Relaxed surfaces of Tl2Cu2ZrTe4 (C2/m)

Miller indices refer to the conventional cell with roughly a = 15.3 Å, b = 4.1 Å, c = 8.5 Å, beta = 109.4°. A slab's termination, or an adsorbate's site, needn't be the most stable one. Unless it was free, the lattice is the bulk crystal's, which may come from another functional.

A (001) slab (4 Cu, 8 Te, 4 Tl and 2 Zr atoms), relaxed in r2SCAN:
18
Lattice="4.1596 0 0 -2.0798 7.6709 0 0 0 29.7743" pbc="T T F"
Tl 0 3.317 7.821
Te 2.08 0.936 9.06
Te 2.08 5.188 9.465
Cu 2.08 2.872 10.83
Zr 0 0.12 10.941
Cu 0 4.705 10.986
Te 0 2.545 12.479
Te 0 6.722 12.721
Tl 2.08 4.445 14.374
Tl 0 0.432 15.4
Te 0 5.825 17.053
Te 2.08 2.331 17.295
Cu 2.08 0.172 18.788
Zr 2.08 4.757 18.834
Cu 0 2.005 18.944
Te 2.08 7.359 20.31
Te 0 3.94 20.714
Tl 2.08 1.56 21.954

A (20-1) slab (4 Cu, 8 Te, 4 Tl and 2 Zr atoms), relaxed in r2SCAN with the first 8 atoms held:
18
Lattice="4.1596 0 0 2.0798 9.3165 0 0 0 26.5773" pbc="T T F"
Te 2.08 6.706 11.379
Te 2.08 1.049 11.792
Tl 4.16 4.112 11.964
Cu 4.16 7.842 12.541
Cu 2.08 6.776 14.036
Tl 4.16 1.19 14.614
Te 2.08 4.252 14.785
Te 4.16 7.912 15.199
Tl 2.08 5.525 8.142
Te 4.16 8.53 8.128
Te 4.16 3.012 8.714
Cu 2.08 1.63 9.134
Zr 2.08 9.267 10.026
Zr 4.16 5.351 16.551
Cu 2.08 3.671 17.443
Te 4.16 2.29 17.863
Te 2.08 6.088 18.449
Tl 4.16 9.093 18.436

A (101) slab (8 Cu, 16 Te, 8 Tl and 4 Zr atoms), relaxed in r2SCAN with the first 21 atoms held:
36
Lattice="4.1596 0 0 0 19.7976 0 0 0 30.9267" pbc="T T F"
Te 0 7.448 11.71
Zr 2.08 12.77 12.387
Te 0 18.093 13.065
Cu 0 15.47 13.5
Tl 0 4.385 13.652
Te 0 11.16 13.671
Te 2.08 1.61 14.18
Tl 2.08 8.385 14.199
Cu 2.08 17.098 14.351
Te 2.08 14.475 14.786
Zr 0 0 15.463
Te 2.08 5.322 16.141
Cu 2.08 2.7 16.576
Tl 2.08 11.412 16.728
Te 2.08 18.187 16.747
Te 0 8.638 17.256
Tl 0 15.412 17.275
Cu 0 4.328 17.426
Te 0 1.705 17.862
Zr 2.08 7.027 18.539
Te 0 12.349 19.217
Tl 0 8.723 8.684
Te 2.08 11.071 9.868
Tl 2.08 17.002 10.821
Cu 2.08 8.796 11.099
Te 0 14.35 11.077
Cu 0 10.255 11.298
Cu 0 9.712 19.657
Te 0 5.452 19.847
Tl 2.08 2.771 20.119
Cu 2.08 11.433 20.671
Te 2.08 15.818 20.731
Te 2.08 8.789 20.949
Zr 0 13.987 21.405
Te 2.08 12.64 23.023
Tl 0 9.96 23.225

A (40-3) slab (10 Cu, 20 Te, 10 Tl and 5 Zr atoms), relaxed in r2SCAN with the first 19 atoms held:
45
Lattice="4.1596 0 0 2.0798 23.5723 0 0 0 29.3592" pbc="T T F"
Zr 4.16 17.902 12.096
Tl 2.08 12.363 12.52
Te 2.08 2.764 12.686
Cu 2.08 5.397 12.667
Te 4.16 15.018 12.677
Te 4.16 6.166 14.099
Cu 2.08 15.787 14.109
Te 2.08 18.419 14.09
Tl 2.08 8.821 14.256
Zr 4.16 3.281 14.68
Tl 4.16 21.314 15.103
Cu 4.16 14.348 15.25
Te 4.16 0.396 15.261
Te 4.16 11.716 15.27
Cu 2.08 1.166 16.693
Te 2.08 3.798 16.673
Te 2.08 15.117 16.682
Tl 4.16 17.772 16.839
Zr 2.08 12.232 17.263
Te 4.16 8.78 7.558
Cu 4.16 10.824 9.131
Te 2.08 12.255 9.198
Tl 4.16 14.832 9.244
Zr 2.08 8.971 9.517
Tl 4.16 3.65 10.085
Te 2.08 6.101 10.067
Te 2.08 17.661 10.065
Cu 4.16 6.817 11.517
Te 4.16 21.121 11.543
Te 4.16 9.457 11.586
Cu 2.08 19.704 11.708
Tl 2.08 23.562 11.841
Tl 4.16 6.573 17.518
Cu 4.16 10.431 17.651
Te 2.08 9.014 17.817
Te 2.08 20.677 17.773
Cu 2.08 23.318 17.842
Te 2.08 0.462 19.293
Tl 4.16 2.913 19.274
Te 4.16 12.474 19.294
Zr 4.16 21.164 19.842
Tl 2.08 15.303 20.115
Te 4.16 17.88 20.161
Cu 2.08 19.311 20.228
Te 2.08 21.355 21.801
